Relaxed point defects in CdGaPS (R3m)

Each is one defect in a periodic cell, named by the atoms that it adds and removes. Nearby atoms may have rearranged, and its site needn't be the most stable one. Unless it was free, the lattice is the bulk crystal's, which may come from another functional.

Ga in place of one Cd atom (Cd11Ga13P12S12, charge +1), relaxed in r2SCAN:
48
Lattice="-7.8981 2.28 -6.6669 -1.9745 -7.98 -6.6669 -9.8727 1.14 6.6669" pbc="T T T"
P -9.864 -5.696 -11
Ga -9.88 -3.402 -10.151
S -13.85 -3.424 -7.757
S -9.865 -3.433 -7.819
S -3.809 -6.92 -7.686
S -5.941 -3.43 -7.74
S -7.896 0.16 -7.685
Cd -11.849 -4.557 -6.674
Cd -3.95 -4.552 -6.655
Cd -9.888 -1.162 -6.678
Cd -13.825 -1.139 -6.652
Cd -5.915 -1.145 -6.654
Cd -15.79 -4.585 -6.613
Cd -7.935 -4.579 -6.624
P -9.878 -1.156 -4.158
P -11.864 2.287 -4.156
P -15.771 -4.566 -4.089
P -11.844 -4.561 -4.137
P -7.925 -4.57 -4.093
P -3.972 -4.561 -4.14
P -5.932 -1.16 -4.139
P -17.763 -1.116 -4.092
P -13.825 -1.143 -4.127
Ga -9.884 1.135 -3.509
Ga -5.912 1.123 -3.481
Ga -13.781 -5.721 -3.422
Ga -9.898 -5.716 -3.41
Ga -5.937 -5.705 -3.414
Ga -15.79 -2.275 -3.4
Ga -11.849 -2.278 -3.424
Ga -7.911 -2.281 -3.415
Ga -3.95 -2.284 -3.431
Ga -13.82 1.136 -3.424
S -9.829 1.165 -1.176
S -11.844 -2.281 -1.098
S -7.918 -2.304 -1.091
S -3.945 -2.277 -1.109
S -13.819 1.141 -1.099
S -5.932 1.154 -1.15
S -9.997 -5.776 -0.998
Cd -11.804 0.024 -0.027
Cd -7.898 -0.006 -0.007
Cd -3.977 -0.001 -0.009
Cd -9.894 -3.409 0.051
P -11.847 -0.001 2.518
P -7.897 0.002 2.53
Ga -9.87 -1.097 3.245
Ga -9.869 1.141 6.588

Ga in place of one Cd atom (Cd11Ga13P12S12, charge -1), relaxed in r2SCAN:
48
Lattice="-7.8981 2.28 -6.6669 -1.9745 -7.98 -6.6669 -9.8727 1.14 6.6669" pbc="T T T"
P -9.99 -5.773 -10.659
Ga -9.888 -3.482 -10.061
S -3.799 -6.935 -7.757
S -13.85 -3.426 -7.791
S -5.857 -3.384 -7.8
S -9.861 -3.355 -7.736
S -7.904 0.195 -7.742
Cd -7.85 -4.536 -6.76
Cd -15.871 -4.55 -6.683
Cd -3.948 -4.649 -6.665
Cd -11.859 -4.531 -6.692
Cd -6.003 -1.099 -6.668
Ga -19.47 -4.377 -6.61
Cd -9.826 -1.053 -6.629
P -7.846 -4.534 -4.258
P -11.872 -4.563 -4.176
P -13.835 -1.145 -4.155
P -15.837 -4.58 -4.145
P -3.946 -4.587 -4.132
P -17.799 -1.157 -4.136
P -9.895 -1.137 -4.101
P -5.941 -1.129 -4.134
P -11.853 2.252 -4.102
Ga -9.819 -5.664 -3.604
Ga -5.933 -5.71 -3.452
Ga -15.803 -2.288 -3.458
Ga -7.905 -2.289 -3.451
Ga -13.843 -5.708 -3.419
Ga -11.862 -2.3 -3.44
Ga -3.977 -2.299 -3.426
Ga -13.85 1.14 -3.44
Ga -5.986 1.149 -3.39
Ga -9.92 1.11 -3.254
S -9.776 -5.638 -1.338
S -11.867 -2.31 -1.112
S -7.914 -2.301 -1.123
S -3.956 -2.29 -1.099
S -13.858 1.135 -1.111
S -5.856 1.111 -1.064
S -9.952 1.092 -0.939
Cd -9.895 -3.482 -0.007
Cd -5.936 -3.43 -0.007
Cd -7.876 -0.022 -0.022
Cd -3.845 -0.013 0.039
Cd -11.952 -0.062 0.054
P -7.917 -0.014 2.494
P -11.885 -0.018 2.557
Ga -9.894 -1.141 3.258

Ga in place of one P atom (Cd23Ga24P22S23, charge -2), relaxed in r2SCAN:
92
Lattice="0 2.28 13.3337 11.8472 -2.28 6.6669 9.8727 10.26 0" pbc="T T T"
Cd 0.004 0.004 0.025
P 5.914 3.392 2.55
Ga 9.876 10.263 2.512
P 3.989 -0.027 2.572
P 7.869 6.811 2.572
P 11.887 6.806 2.578
Ga 3.929 2.257 3.24
Ga 5.924 5.668 3.247
Ga 9.873 5.707 3.243
Ga 11.814 9.127 3.247
Ga 7.899 2.276 3.256
S 9.861 -1.12 5.524
S 3.951 2.269 5.579
S 7.907 2.275 5.583
S 11.845 2.288 5.604
S 5.92 5.694 5.58
S 9.879 5.691 5.577
S 13.849 5.688 5.593
S 7.841 9.084 5.624
S 11.918 9.073 5.632
S 15.838 9.108 5.585
Cd 1.949 1.117 6.663
Cd 5.926 1.129 6.691
Cd 9.883 1.108 6.727
Cd 13.801 1.1 6.728
Cd 3.94 4.554 6.671
Cd 7.902 4.563 6.689
Cd 11.856 4.576 6.705
Cd 15.825 4.554 6.708
Cd 9.876 7.999 6.654
Cd 13.875 7.968 6.736
Cd 17.828 7.991 6.737
P 1.971 1.14 9.197
P 5.918 1.14 9.217
P 9.861 1.192 9.241
P 13.83 1.187 9.24
P 3.963 4.564 9.191
P 7.875 4.592 9.213
P 11.845 4.569 9.227
P 15.815 4.59 9.228
P 9.853 7.967 9.185
P 17.736 7.975 9.25
P 13.796 7.982 9.253
Ga 7.903 0.003 9.911
Ga 11.842 -0.028 9.911
Ga 1.991 3.423 9.899
Ga 5.917 3.417 9.911
Ga 9.84 3.445 9.91
Ga 13.847 3.442 9.913
Ga 11.816 6.844 9.93
Ga 7.879 6.856 9.932
Ga 15.776 6.869 9.939
Ga 19.773 6.852 9.907
Ga 9.867 10.241 9.897
Ga 13.807 10.268 9.928
S 7.896 0.01 12.245
S 2.001 3.431 12.189
S 5.902 3.419 12.233
S 9.859 3.459 12.242
S 13.822 3.454 12.249
S 9.883 10.243 12.19
S 11.843 0.074 12.3
S 15.785 6.848 12.272
S 7.888 6.863 12.258
S 11.836 6.869 12.26
S 13.824 10.27 12.254
Cd 7.888 2.294 13.335
Cd 19.764 9.105 13.331
Cd 3.915 2.289 13.394
Cd 11.837 2.33 13.385
Cd 5.929 5.693 13.363
Cd 9.864 5.727 13.375
Cd 13.803 5.722 13.382
Cd 17.747 5.684 13.403
Cd 15.803 9.134 13.374
Cd 7.937 9.161 13.394
Cd 11.832 9.167 13.398
P 7.917 2.289 15.853
P 11.856 2.292 15.896
P 9.876 5.698 15.894
P 13.829 5.673 15.903
P 17.751 5.707 15.919
P 15.8 9.121 15.896
P 19.743 9.119 15.864
Ga 9.87 1.145 16.566
Ga 5.953 1.153 16.586
Ga 15.793 4.541 16.613
Ga 11.841 4.554 16.616
Ga 13.827 7.947 16.594
Ga 17.772 7.992 16.601
S 15.785 4.545 18.934
S 17.789 7.991 18.927

P in place of one S atom (Cd23Ga23P24S22, charge -1), relaxed in r2SCAN:
92
Lattice="0 2.28 13.3337 11.8472 -2.28 6.6669 9.8727 10.26 0" pbc="T T T"
P 3.939 -0.004 2.519
P 5.919 3.423 2.53
P 7.88 6.835 2.524
P 11.856 6.831 2.525
P 9.869 10.275 2.524
Ga 3.945 2.271 3.226
Ga 7.897 2.283 3.225
Ga 5.922 5.702 3.244
Ga 9.864 5.71 3.222
Ga 11.83 9.111 3.227
S 9.866 -1.096 5.563
S 3.952 2.276 5.55
S 7.892 2.297 5.552
S 11.842 2.299 5.555
S 5.916 5.702 5.571
S 9.867 5.703 5.552
S 13.818 5.703 5.572
S 7.905 9.126 5.558
S 11.848 9.125 5.557
S 15.799 9.12 5.555
Cd 1.98 1.142 6.684
Cd 5.928 1.138 6.668
Cd 9.869 1.163 6.678
Cd 13.811 1.157 6.679
Cd 3.951 4.548 6.683
Cd 7.899 4.571 6.68
Cd 11.836 4.574 6.681
Cd 15.791 4.561 6.69
Cd 9.877 7.979 6.68
Cd 13.822 7.989 6.678
Cd 17.795 7.972 6.658
P 1.97 1.139 9.196
P 5.923 1.14 9.19
P 9.872 1.144 9.2
P 13.818 1.14 9.201
P 3.95 4.564 9.202
P 7.898 4.56 9.2
P 11.847 4.56 9.201
P 15.792 4.563 9.21
P 9.872 7.986 9.192
P 13.814 7.984 9.199
P 17.773 7.979 9.186
Ga 7.893 -0.004 9.893
Ga 11.841 -0.006 9.912
Ga 1.976 3.409 9.913
Ga 5.92 3.417 9.902
Ga 9.869 3.42 9.907
Ga 13.817 3.416 9.909
Ga 7.907 6.842 9.913
Ga 11.832 6.841 9.912
Ga 15.791 6.849 9.896
Ga 19.749 6.835 9.894
Ga 13.812 10.266 9.909
Ga 9.867 10.26 9.996
S 7.911 0.005 12.216
S 11.851 0.012 12.236
S 5.908 3.405 12.225
S 9.87 3.431 12.23
S 13.827 3.411 12.233
S 1.976 3.458 12.23
S 7.869 6.821 12.23
S 11.882 6.818 12.229
S 15.813 6.839 12.223
S 13.859 10.241 12.225
P 9.878 10.261 12.271
Cd 3.915 2.257 13.325
Cd 7.894 2.285 13.337
Cd 5.911 5.687 13.341
Cd 9.875 5.737 13.323
Cd 13.843 5.696 13.349
Cd 15.818 9.118 13.347
Cd 7.955 9.153 13.315
Cd 11.799 9.15 13.315
Cd 9.868 12.48 13.315
Cd 11.841 2.289 13.353
Cd 17.787 5.706 13.351
Cd 19.749 9.123 13.352
P 7.894 2.283 15.858
P 11.846 2.276 15.871
P 9.872 5.706 15.85
P 13.822 5.7 15.871
P 17.778 5.707 15.871
P 15.795 9.121 15.868
P 19.746 9.121 15.863
Ga 5.914 1.143 16.562
Ga 9.862 1.133 16.578
Ga 11.839 4.556 16.562
Ga 15.799 4.565 16.571
Ga 13.814 7.983 16.578
Ga 17.772 7.991 16.584
S 15.793 4.568 18.896
S 17.742 7.972 18.901
